Relaxed point defects in In12Ga4Ir2O15 (Pnn2)

Each is one defect in a periodic cell, named by the atoms that it adds and removes. Nearby atoms may have rearranged, and its site needn't be the most stable one. Unless it was free, the lattice is the bulk crystal's, which may come from another functional.

In in place of one O atom (Ga16In49Ir8O59, charge +2, atomic moments summing to 0.7 μB), loosely relaxed in r2SCAN:
132
Lattice="-6.834 0 7.4884 6.834 0 7.4884 0 19.6225 0" pbc="T T T"
In 0.21 7.358 1.62
In -0.166 12.404 1.745
In 0.133 2.634 1.804
In -0.119 17.227 1.877
O 1.566 13.814 2.043
O -1.574 5.848 2.091
O 1.719 1.299 2.233
In 1.358 10.406 3.238
Ga 1.613 0.108 3.659
O -2.319 1.375 3.665
O -0.067 3.783 3.68
O -3.199 3.881 3.666
Ga -1.616 4.888 3.682
In 1.781 5.042 3.674
Ir 1.849 7.729 3.687
Ir -1.901 11.946 3.66
In -1.797 14.614 3.667
Ga 1.562 14.733 3.678
O 3.151 15.732 3.662
O 0.051 15.869 3.67
O 2.975 18.489 3.662
O 0.047 18.736 3.674
Ga -1.933 19.214 3.669
In -1.153 9.32 3.851
O 1.738 1.318 5.066
O -1.604 5.852 5.271
O 1.574 13.785 5.266
In -3.264 2.386 5.369
In 3.593 2.386 5.369
In -3.597 17.08 5.419
In 3.254 17.094 5.413
O -1.908 18.407 5.409
In -3.311 7.232 5.494
In -0.125 17.23 5.467
In 0.15 2.626 5.553
In 3.49 7.126 5.626
In -0.185 12.341 5.617
In 3.323 12.315 5.601
In 0.182 7.381 5.731
O 1.561 11.071 5.655
In -3.513 12.421 5.659
O -5.022 4.019 5.795
O 1.828 4.038 5.82
O -1.835 15.636 5.786
O 5.034 15.649 5.758
O 5.103 8.589 5.942
O -1.72 8.545 6.113
Ga -5.28 10.102 7.097
In -6.663 0.094 7.423
In 0.172 0.096 7.44
Ir -1.611 2.12 7.404
Ir 5.225 2.115 7.422
In -1.665 4.76 7.382
Ga -5.027 4.93 7.399
Ga 1.807 4.918 7.446
O -6.634 5.94 7.407
O 0.214 5.948 7.409
O -3.504 6.086 7.391
O -5.662 8.37 7.353
O 1.15 8.448 7.394
Ga 5.125 9.769 7.409
Ga 1.524 10.232 7.372
O 3.577 10.783 7.384
O -0.476 10.968 7.404
O -0.279 13.699 7.386
O 3.475 13.654 7.365
O 6.549 13.683 7.432
Ga -1.838 14.777 7.427
Ga 5.007 14.799 7.398
In 1.583 14.91 7.364
Ir -5.199 17.538 7.419
Ir 1.638 17.538 7.405
In -3.132 19.46 7.4
In 3.701 19.459 7.408
In 5.179 4.747 7.472
O 3.337 6.073 7.485
Ga -1.862 9.765 7.519
O 6.655 10.915 7.49
O -3.358 13.605 7.479
In -5.239 14.915 7.454
O -3.523 10.715 7.566
O 5.229 8.541 8.796
O -1.702 8.59 8.948
O -5.021 4.039 9.021
O 1.805 4.003 9.043
O 5.019 15.647 9.041
In 0.147 7.376 9.083
O 1.576 11.045 9.098
In 3.319 12.366 9.114
O -1.807 15.644 9.06
In -0.144 12.395 9.151
In 0.104 2.625 9.3
In -3.287 7.178 9.273
In -3.576 12.285 9.305
In -3.259 2.387 9.444
In 3.592 7.26 9.369
In -3.577 17.096 9.403
In 3.244 17.084 9.399
In -0.107 17.206 9.363
O -1.883 18.413 9.407
O 4.934 18.41 9.417
In 3.559 2.374 9.451
O -1.607 5.823 9.543
O 1.593 13.803 9.512
O 1.694 1.281 9.714
Ga 1.61 0.101 11.148
O -2.271 1.388 11.148
In 1.775 5.039 11.147
Ir 1.72 7.707 11.14
In 0.052 9.87 11.05
In 2.929 10.077 11.085
Ga 1.577 14.699 11.144
Ga -1.912 19.219 11.15
O -0.091 3.775 11.164
O -3.209 3.876 11.155
Ga -1.626 4.89 11.151
Ir -1.738 11.925 11.174
In -1.781 14.598 11.152
O 3.145 15.734 11.153
O 0.075 15.847 11.155
O 2.962 18.475 11.153
O 0.054 18.71 11.156
In -2.853 9.526 11.406
O 1.713 1.305 12.559
O -1.629 5.824 12.768
O 1.602 13.814 12.798
In -0.108 17.22 12.946
O -1.89 18.416 12.896
In 0.126 2.625 13.033
O 1.62 11.019 12.956
In -0.106 12.413 13.124
In 0.094 7.327 13.158

In in place of one O atom (Ga16In49Ir8O59, charge -2, atomic moments summing to 0.7 μB), loosely relaxed in r2SCAN:
132
Lattice="-6.834 0 7.4884 6.834 0 7.4884 0 19.6225 0" pbc="T T T"
In 0.185 2.611 1.838
In -0.212 12.312 1.791
In 0.333 7.516 1.887
In -0.166 17.222 1.877
O -1.523 5.808 2.147
O 1.527 13.833 2.051
O 1.767 1.26 2.261
In -1.125 9.62 3.343
Ir -2.108 12.124 3.61
Ga 1.617 0.082 3.683
O -2.363 1.378 3.707
O -0.038 3.705 3.724
O -3.182 3.872 3.713
Ga -1.568 4.853 3.713
In -1.885 14.674 3.671
Ga 1.501 14.72 3.658
O 3.101 15.728 3.684
O 0.009 15.908 3.677
O 2.964 18.452 3.683
O 0.023 18.757 3.686
Ga -1.962 19.226 3.691
In 1.885 4.953 3.803
Ir 2.211 7.493 3.843
In 1.306 10.006 4.436
O 1.771 1.265 5.098
O -1.525 5.802 5.296
O 1.474 13.781 5.255
In -3.274 2.406 5.426
In 3.627 2.364 5.439
In 3.153 12.2 5.449
In -3.638 17.089 5.444
In 3.231 17.066 5.439
O -1.939 18.422 5.422
O 4.917 18.415 5.448
In -3.193 7.248 5.474
In -0.284 12.304 5.521
In -0.161 17.239 5.482
In 0.156 2.551 5.585
In 0.301 7.38 5.693
In -3.646 12.328 5.666
O -1.574 8.585 5.793
O -1.874 15.693 5.807
O 5.009 15.678 5.764
O 1.839 3.887 5.9
O -4.974 3.987 5.884
In 3.753 7.212 5.888
Ga 5.024 9.76 7.077
O 3.47 10.787 7.213
Ga -1.77 9.705 7.283
O -0.379 10.95 7.325
O 3.408 13.699 7.265
In 1.504 14.886 7.336
In -6.667 0.09 7.437
Ir -1.603 2.093 7.447
In -1.57 4.752 7.397
O 0.273 5.924 7.424
O -3.402 6.031 7.407
O 1.183 8.443 7.433
Ga -5.355 10.247 7.436
Ga 1.541 10.242 7.365
O -3.331 10.702 7.362
O -3.429 13.63 7.443
O -0.344 13.687 7.368
Ga -1.889 14.745 7.406
Ga 4.946 14.796 7.396
Ir -5.228 17.536 7.439
Ir 1.605 17.534 7.412
In -3.155 19.462 7.441
In 3.697 19.453 7.439
In 0.174 0.093 7.506
Ir 5.246 2.096 7.49
Ga 1.817 4.848 7.487
Ga -4.944 4.922 7.49
O -5.742 8.469 7.525
O 6.331 10.965 7.473
O 6.489 13.721 7.465
In -5.299 14.885 7.475
In 5.278 4.772 7.593
O 3.36 5.837 7.594
O -6.505 5.935 7.572
O 4.681 8.062 7.71
O -1.636 8.442 8.638
In 3.267 12.469 9.025
O -1.856 15.655 9.033
O 4.954 15.71 9.013
O -4.921 3.943 9.071
O 1.776 3.942 9.109
In 0.226 7.433 9.113
O 1.635 11.047 9.093
O -5.297 11.131 9.077
In -0.138 12.314 9.14
In -3.539 12.248 9.219
In -3.135 7.079 9.295
In 0.069 2.628 9.38
In 3.68 7.296 9.377
In -3.607 17.061 9.412
In 3.187 17.094 9.415
In -0.144 17.169 9.359
O -1.909 18.394 9.434
O 4.893 18.419 9.45
In -3.22 2.397 9.501
In 3.538 2.391 9.483
O 1.505 13.875 9.468
O -1.457 5.718 9.595
O 1.666 1.258 9.741
In 2.896 10.094 10.941
In -2.878 9.554 11.05
Ir -1.76 11.972 11.118
In -1.823 14.58 11.14
Ga 1.515 14.677 11.147
Ga 1.574 0.108 11.193
O -2.262 1.348 11.195
O -0.057 3.75 11.249
In 1.796 5.056 11.171
Ir 1.782 7.685 11.189
O 3.041 15.796 11.167
O 0.021 15.873 11.151
O 2.933 18.497 11.18
O 0.028 18.705 11.185
Ga -1.929 19.186 11.181
O -3.088 3.815 11.252
Ga -1.569 4.945 11.278
In 0.03 9.851 11.436
O 1.698 1.306 12.604
O 1.475 13.867 12.819
O -1.425 5.791 12.934
O -1.311 8.892 12.947
In -0.136 17.193 12.965
In 0.141 2.666 13.119
O 1.44 11.064 13.213
In -0.248 12.424 13.192
In 0.288 7.33 13.334

In in place of one Ga atom (Ga15In49Ir8O60, charge -1, atomic moments summing to 0.7 μB), loosely relaxed in r2SCAN:
132
Lattice="-6.834 0 7.4884 6.834 0 7.4884 0 19.6225 0" pbc="T T T"
In 0.158 7.419 1.623
In -0.152 12.348 1.647
O 1.527 10.935 1.709
In 0.128 2.628 1.788
In -0.155 17.214 1.865
O -1.609 5.809 2.066
O 1.722 1.315 2.245
Ga 1.597 0.122 3.665
O -2.358 1.365 3.665
O -0.088 3.758 3.669
O -3.215 3.859 3.665
Ga -1.63 4.877 3.666
In 1.77 5.047 3.669
Ir 1.791 7.693 3.664
In -3.313 9.763 3.684
In 0.237 9.965 3.665
Ir -1.769 11.918 3.674
In -1.818 14.579 3.676
In 1.488 14.592 3.673
O 3.252 15.802 3.675
O -0.149 16.016 3.676
O 2.951 18.505 3.673
O 0.017 18.8 3.675
Ga -1.942 19.212 3.674
O 1.73 1.322 5.079
O -1.613 5.81 5.267
In -3.275 2.385 5.373
In 3.579 2.391 5.371
In -3.598 17.063 5.431
In 3.234 17.071 5.431
O -1.931 18.431 5.428
O 4.924 18.416 5.426
In -3.295 7.195 5.535
In 3.544 7.199 5.529
In -0.156 17.219 5.483
In 0.132 2.623 5.552
O 1.533 10.938 5.628
In -3.531 12.255 5.606
O 1.626 13.691 5.58
In 0.149 7.421 5.703
In 3.3 12.239 5.672
In -0.149 12.349 5.695
O -5.026 3.996 5.817
O 1.812 4.012 5.809
O -1.851 15.659 5.811
O 5.004 15.652 5.798
O -1.703 8.531 5.966
O 5.136 8.507 6.007
In -6.707 0.064 7.4
In 0.131 0.07 7.448
Ir -1.622 2.114 7.41
Ir 5.213 2.114 7.418
In -1.653 4.767 7.411
In 5.181 4.767 7.415
Ga -5.041 4.938 7.41
Ga 1.793 4.938 7.409
O -6.632 5.95 7.408
O 0.202 5.951 7.41
O -3.504 6.065 7.413
O 3.33 6.065 7.413
O -5.708 8.427 7.404
O 1.122 8.429 7.411
Ga -1.802 9.711 7.397
Ga 5.032 9.71 7.415
Ga -5.333 10.214 7.421
Ga 1.501 10.215 7.404
O -3.364 10.708 7.413
O 3.472 10.708 7.421
O -0.439 10.947 7.414
O 6.396 10.945 7.411
O -3.317 13.575 7.354
O 6.527 13.698 7.365
Ga -1.85 14.757 7.423
Ga 4.983 14.756 7.42
In -5.221 14.856 7.372
Ir -5.22 17.522 7.417
Ir 1.617 17.528 7.416
In -3.167 19.452 7.404
In 3.666 19.455 7.426
O 3.515 13.574 7.485
O -0.305 13.698 7.468
In 1.614 14.856 7.47
O -1.687 8.497 8.792
O 5.145 8.518 8.834
O -5.023 4.013 9.011
O 1.804 3.997 9.004
O -1.825 15.653 9.044
O 4.986 15.659 9.029
In 0.156 7.418 9.113
O 1.523 11.033 9.14
In -3.537 12.231 9.159
In 3.3 12.246 9.228
In -0.178 12.358 9.184
In 0.114 2.624 9.283
In -3.282 7.206 9.297
In 3.549 7.2 9.293
O -5.211 13.687 9.256
In 3.551 2.384 9.447
In -3.599 17.073 9.408
In 3.238 17.065 9.407
In -0.142 17.179 9.365
O -1.908 18.417 9.41
O 4.907 18.431 9.406
In -3.26 2.389 9.451
O 1.586 13.782 9.549
O -1.607 5.807 9.557
O 1.691 1.28 9.73
Ga 1.594 0.085 11.154
O -2.282 1.375 11.156
O -0.093 3.746 11.159
O -3.212 3.857 11.155
Ga -1.626 4.877 11.155
In 1.766 5.045 11.157
Ir 1.791 7.695 11.153
In -3.371 9.791 11.166
In 0.236 9.965 11.153
Ir -1.81 11.903 11.159
In -1.807 14.563 11.165
Ga 1.555 14.687 11.164
O 3.126 15.727 11.162
O 0.052 15.844 11.165
O 2.95 18.465 11.161
O 0.031 18.708 11.164
Ga -1.941 19.202 11.164
O 1.703 1.292 12.566
O -1.61 5.807 12.754
O 1.589 13.783 12.778
In 0.12 2.619 13.036
In -0.143 17.18 12.961
In -0.176 12.356 13.136
In 0.149 7.419 13.191
O 1.529 11.034 13.172

In in place of one Ir atom (Ga16In49Ir7O60, charge -2), loosely relaxed in r2SCAN:
132
Lattice="-6.834 0 7.4884 6.834 0 7.4884 0 19.6225 0" pbc="T T T"
In 0.182 7.441 1.635
O 1.479 11.022 1.683
In -0.214 12.378 1.677
In 0.21 2.718 1.849
In -0.136 17.171 1.89
O 1.558 13.779 1.993
O -1.573 5.842 2.083
O 1.753 1.274 2.161
O 3.082 18.515 3.538
Ga 1.671 0.091 3.62
O -3.166 3.87 3.612
In -1.934 14.523 3.597
Ga 1.499 14.647 3.634
O -0.053 15.732 3.57
O -2.211 1.37 3.673
O -0.042 3.774 3.731
Ga -1.58 4.889 3.671
Ir 1.794 7.699 3.681
In -3.335 9.756 3.657
In 0.222 9.978 3.683
Ir -1.827 11.877 3.663
O 3.037 15.742 3.686
O 0.114 18.744 3.675
In 1.804 5.056 3.756
Ga -1.807 19.197 3.753
O 1.805 1.374 4.96
O 1.546 13.637 5.165
In -3.225 2.44 5.305
O -1.612 5.825 5.265
In 3.664 2.365 5.401
In 3.204 17.11 5.412
In -3.306 7.196 5.52
In 3.563 7.216 5.533
In -3.586 17.079 5.46
In 0.185 2.544 5.626
In -3.58 12.243 5.607
In 3.237 12.215 5.621
In -0.168 16.783 5.619
O -1.785 18.413 5.568
In 0.131 7.422 5.704
O 1.477 10.96 5.663
In -0.21 12.339 5.654
O -2.103 15.471 5.75
O 1.844 3.995 5.839
O -4.95 4.086 5.767
O 4.915 15.649 5.809
O -1.723 8.508 5.994
O 5.16 8.52 5.993
In -3.473 0 7.423
In -6.483 0.2 7.437
Ir -1.726 2.205 7.408
Ir 5.407 2.282 7.409
In -1.658 4.809 7.417
Ga -5.006 4.946 7.411
In 5.237 4.859 7.411
Ga 1.815 4.951 7.409
O 0.209 5.941 7.411
O -6.573 5.997 7.412
O -3.496 6.11 7.415
O 3.352 6.084 7.412
O 1.101 8.393 7.411
O -5.713 8.46 7.413
Ga -1.843 9.7 7.416
Ga 5.017 9.717 7.407
Ga -5.36 10.246 7.419
Ga 1.457 10.183 7.414
O 3.414 10.62 7.416
O -3.401 10.691 7.421
O -0.463 10.896 7.413
O 6.361 10.97 7.415
O 3.546 13.404 7.416
O -3.482 13.503 7.414
O -0.443 13.585 7.416
O 6.506 13.727 7.414
Ga -1.969 14.652 7.414
Ga 4.877 14.724 7.415
In -5.276 14.864 7.411
In 1.52 14.967 7.432
Ir -5.24 17.531 7.411
In 1.881 18.522 7.406
In -0.613 19.492 7.385
In 4.283 19.563 7.396
O -1.71 8.497 8.823
O 5.166 8.512 8.814
O 1.843 3.994 8.98
O 4.919 15.645 9.023
O -4.952 4.086 9.057
In 0.14 7.417 9.117
O -2.099 15.47 9.078
In 0.183 2.542 9.191
O 1.474 10.958 9.164
In -3.578 12.239 9.221
In 3.238 12.207 9.206
In -0.212 12.338 9.176
In -0.17 16.806 9.213
O -1.8 18.427 9.232
In -3.3 7.199 9.311
In 3.567 7.221 9.293
In 3.662 2.362 9.411
In -3.585 17.07 9.36
In 3.204 17.113 9.405
In -3.232 2.446 9.507
O 4.983 18.423 9.455
O -1.609 5.823 9.564
O 1.544 13.637 9.662
O 1.804 1.356 9.827
O -2.221 1.372 11.138
O -0.04 3.768 11.093
In 1.805 5.052 11.067
Ir 1.795 7.697 11.143
In 0.221 9.974 11.142
O 3.034 15.745 11.138
O 0.109 18.743 11.134
Ga -1.816 19.199 11.052
Ga 1.669 0.09 11.182
O -3.167 3.873 11.206
Ga -1.577 4.884 11.157
In -3.337 9.759 11.186
Ir -1.826 11.875 11.167
In -1.93 14.523 11.23
Ga 1.493 14.651 11.192
O -0.057 15.734 11.262
O 3.082 18.515 11.273
O 1.768 1.283 12.627
O -1.573 5.842 12.744
O 1.556 13.779 12.832
O -1.855 18.426 12.841
In -0.139 17.182 12.936
In 0.221 2.705 12.976
In 0.181 7.444 13.188
O 1.483 11.021 13.153
In -0.213 12.375 13.154

In in place of one Ir atom (Ga16In49Ir7O60, charge -1, atomic moments summing to 0.8 μB), loosely relaxed in r2SCAN:
132
Lattice="-6.834 0 7.4884 6.834 0 7.4884 0 19.6225 0" pbc="T T T"
In 0.179 7.442 1.639
O 1.499 11.026 1.681
In -0.193 12.37 1.678
In 0.201 2.685 1.83
In -0.155 17.177 1.852
O 1.581 13.784 1.993
O -1.578 5.833 2.073
O 1.786 1.289 2.197
O 0.061 18.756 3.531
Ga 1.641 0.083 3.623
O -2.264 1.36 3.64
O -3.192 3.869 3.593
In -1.883 14.525 3.617
Ga 1.533 14.652 3.628
O -0.011 15.767 3.59
O 3.048 18.497 3.614
O -0.063 3.748 3.721
Ga -1.596 4.877 3.66
In 1.772 5.055 3.745
Ir 1.8 7.701 3.691
In -3.285 9.736 3.65
In 0.263 9.985 3.691
Ir -1.801 11.879 3.667
O 3.082 15.732 3.671
Ga -1.857 19.192 3.668
O 1.744 1.3 5.027
O 1.566 13.695 5.201
In -3.251 2.462 5.282
O -1.615 5.817 5.256
In 3.601 2.374 5.432
In -3.304 7.191 5.519
In 3.563 7.2 5.539
In 3.182 17.016 5.495
In -3.535 17.109 5.479
O -1.713 18.37 5.484
O 4.918 18.405 5.472
In 0.136 2.536 5.63
In -3.557 12.231 5.612
In 3.261 12.214 5.615
In -0.097 16.839 5.571
In 0.138 7.426 5.706
O 1.496 10.98 5.667
In -0.188 12.344 5.661
O 1.813 3.966 5.838
O -4.985 4.087 5.762
O -1.965 15.536 5.771
O 4.994 15.62 5.784
O -1.719 8.507 5.997
O 5.156 8.519 5.989
In -6.593 0.182 7.37
Ir -1.792 2.222 7.41
Ir 5.381 2.256 7.405
In -1.668 4.82 7.412
In 5.238 4.839 7.418
Ga -5.015 4.943 7.41
Ga 1.801 4.932 7.409
O 0.207 5.939 7.412
O -6.583 5.994 7.415
O -3.506 6.11 7.413
O 3.342 6.057 7.412
O 1.112 8.398 7.414
O -5.709 8.459 7.417
Ga -1.831 9.702 7.416
Ga 5.024 9.711 7.407
Ga -5.353 10.243 7.421
Ga 1.474 10.187 7.419
O 3.429 10.632 7.417
O -3.385 10.707 7.419
O -0.447 10.897 7.418
O 6.371 10.964 7.417
O 3.562 13.417 7.411
O -3.44 13.534 7.409
O -0.389 13.596 7.418
O 6.546 13.715 7.417
Ga -1.918 14.66 7.409
Ga 4.925 14.705 7.402
In -5.243 14.872 7.41
In 1.594 14.925 7.435
Ir -5.237 17.545 7.409
In -0.805 19.457 7.369
In 4.228 19.56 7.377
In -3.671 0.155 7.485
In 1.74 18.782 7.518
O -1.712 8.503 8.829
O 5.158 8.512 8.819
O 1.819 3.953 8.975
O 4.961 15.63 9.018
O -4.979 4.086 9.06
In 0.14 7.423 9.121
O -2.001 15.522 9.057
In 0.149 2.518 9.18
O 1.498 10.976 9.168
In -3.554 12.233 9.216
In 3.269 12.204 9.209
In -0.185 12.341 9.176
In -0.15 16.848 9.215
In -3.304 7.196 9.308
In 3.56 7.207 9.284
O -1.773 18.379 9.333
O 4.899 18.409 9.333
In 3.611 2.36 9.384
In 3.187 17.021 9.365
In -3.572 17.093 9.377
In -3.23 2.489 9.549
O -1.613 5.822 9.567
O 1.58 13.68 9.634
O 1.755 1.238 9.731
O -0.059 3.75 11.086
In 1.779 5.052 11.072
Ir 1.801 7.699 11.137
In 0.261 9.982 11.143
Ga -1.869 19.189 11.141
Ga 1.648 0.066 11.183
O -2.258 1.363 11.185
O -3.185 3.884 11.232
Ga -1.584 4.886 11.162
In -3.284 9.737 11.184
Ir -1.802 11.88 11.164
In -1.883 14.527 11.201
Ga 1.547 14.654 11.195
O 3.095 15.738 11.17
O 0.006 15.772 11.19
O 3.072 18.498 11.245
O 0.066 18.734 11.243
O 1.753 1.309 12.571
O -1.569 5.833 12.753
O 1.574 13.787 12.831
In -0.137 17.166 12.94
In 0.186 2.7 12.976
In 0.183 7.443 13.191
O 1.498 11.026 13.158
In -0.195 12.37 13.154

In in place of one Ir atom (Ga16In49Ir7O60, charge -3, atomic moments summing to 0.7 μB), loosely relaxed in r2SCAN:
132
Lattice="-6.834 0 7.4884 6.834 0 7.4884 0 19.6225 0" pbc="T T T"
In 0.181 7.441 1.637
O 1.475 11.025 1.682
In -0.219 12.385 1.676
In 0.219 2.714 1.839
In -0.138 17.16 1.877
O 1.56 13.771 1.99
O -1.573 5.85 2.084
O 1.768 1.332 2.269
O 3.076 18.528 3.527
O -3.166 3.866 3.594
In -1.939 14.531 3.588
Ga 1.505 14.657 3.625
O -0.054 15.724 3.558
Ga 1.676 0.095 3.67
O -2.197 1.361 3.666
O -0.044 3.771 3.733
Ga -1.582 4.88 3.663
Ir 1.79 7.7 3.696
In -3.333 9.757 3.654
In 0.228 9.986 3.688
Ir -1.828 11.877 3.661
O 3.038 15.75 3.678
O 0.131 18.744 3.668
In 1.801 5.049 3.76
Ga -1.797 19.184 3.753
O 1.812 1.34 5.046
O 1.549 13.626 5.14
In -3.215 2.448 5.288
O -1.618 5.828 5.253
In 3.674 2.334 5.425
In 3.169 17.134 5.419
In -3.313 7.192 5.515
In 3.564 7.216 5.531
In -3.566 17.088 5.471
O -1.753 18.363 5.518
In 0.185 2.534 5.644
In -3.579 12.243 5.608
In 3.231 12.216 5.614
In -0.134 16.789 5.599
In 0.122 7.417 5.7
O 1.466 10.96 5.658
In -0.211 12.359 5.652
O -2.085 15.466 5.75
O 1.83 4.005 5.836
O -4.95 4.106 5.761
O 4.899 15.633 5.804
O -1.73 8.506 5.995
O 5.16 8.521 5.993
In -3.59 0.079 7.413
In -6.464 0.22 7.425
Ir -1.737 2.215 7.409
Ir 5.411 2.295 7.409
In -1.673 4.812 7.417
Ga -5.011 4.948 7.41
In 5.238 4.856 7.412
Ga 1.807 4.954 7.408
O 0.198 5.943 7.409
O -6.576 6.006 7.41
O -3.505 6.124 7.414
O 3.343 6.094 7.411
O 1.082 8.395 7.409
O -5.718 8.465 7.413
Ga -1.846 9.701 7.415
Ga 5.013 9.716 7.408
Ga -5.364 10.249 7.42
Ga 1.444 10.184 7.409
O 3.401 10.597 7.411
O -3.406 10.686 7.421
O -0.471 10.901 7.411
O 6.355 10.97 7.415
O 3.566 13.368 7.412
O -3.471 13.498 7.415
O -0.433 13.593 7.416
O 6.502 13.722 7.413
Ga -1.961 14.658 7.416
Ga 4.863 14.719 7.411
In -5.273 14.857 7.412
In 1.525 15.028 7.427
Ir -5.242 17.5 7.412
In 1.886 18.697 7.413
In -0.715 19.42 7.394
In 4.393 19.482 7.4
O -1.717 8.499 8.825
O 5.165 8.513 8.815
O 1.831 4.003 8.979
O 4.905 15.625 9.023
O -4.953 4.105 9.06
In 0.13 7.413 9.118
O -2.084 15.466 9.081
In 0.184 2.53 9.176
O 1.466 10.958 9.16
In -3.579 12.243 9.222
In 3.233 12.208 9.208
In -0.209 12.356 9.176
In -0.133 16.804 9.233
In -3.307 7.197 9.313
In 3.565 7.221 9.291
O -1.759 18.37 9.289
In 3.67 2.328 9.39
In -3.566 17.087 9.351
In 3.172 17.13 9.399
In -3.223 2.447 9.528
O 4.98 18.374 9.506
O -1.615 5.827 9.571
O 1.551 13.625 9.686
O 1.809 1.325 9.76
O -2.202 1.364 11.149
O -0.041 3.768 11.088
In 1.803 5.047 11.057
Ir 1.791 7.699 11.127
In 0.225 9.982 11.133
O 3.037 15.749 11.149
O 0.13 18.744 11.146
Ga -1.8 19.188 11.052
Ga 1.678 0.093 11.153
O -3.166 3.868 11.223
Ga -1.578 4.878 11.161
In -3.333 9.757 11.183
Ir -1.826 11.875 11.167
In -1.937 14.533 11.238
Ga 1.504 14.654 11.205
O -0.054 15.721 11.274
O 3.075 18.523 11.288
O 1.78 1.342 12.537
O -1.573 5.85 12.74
O 1.56 13.767 12.838
O -1.857 18.379 12.792
In -0.14 17.169 12.945
In 0.226 2.708 12.985
In 0.182 7.444 13.185
O 1.478 11.021 13.154
In -0.218 12.379 13.154
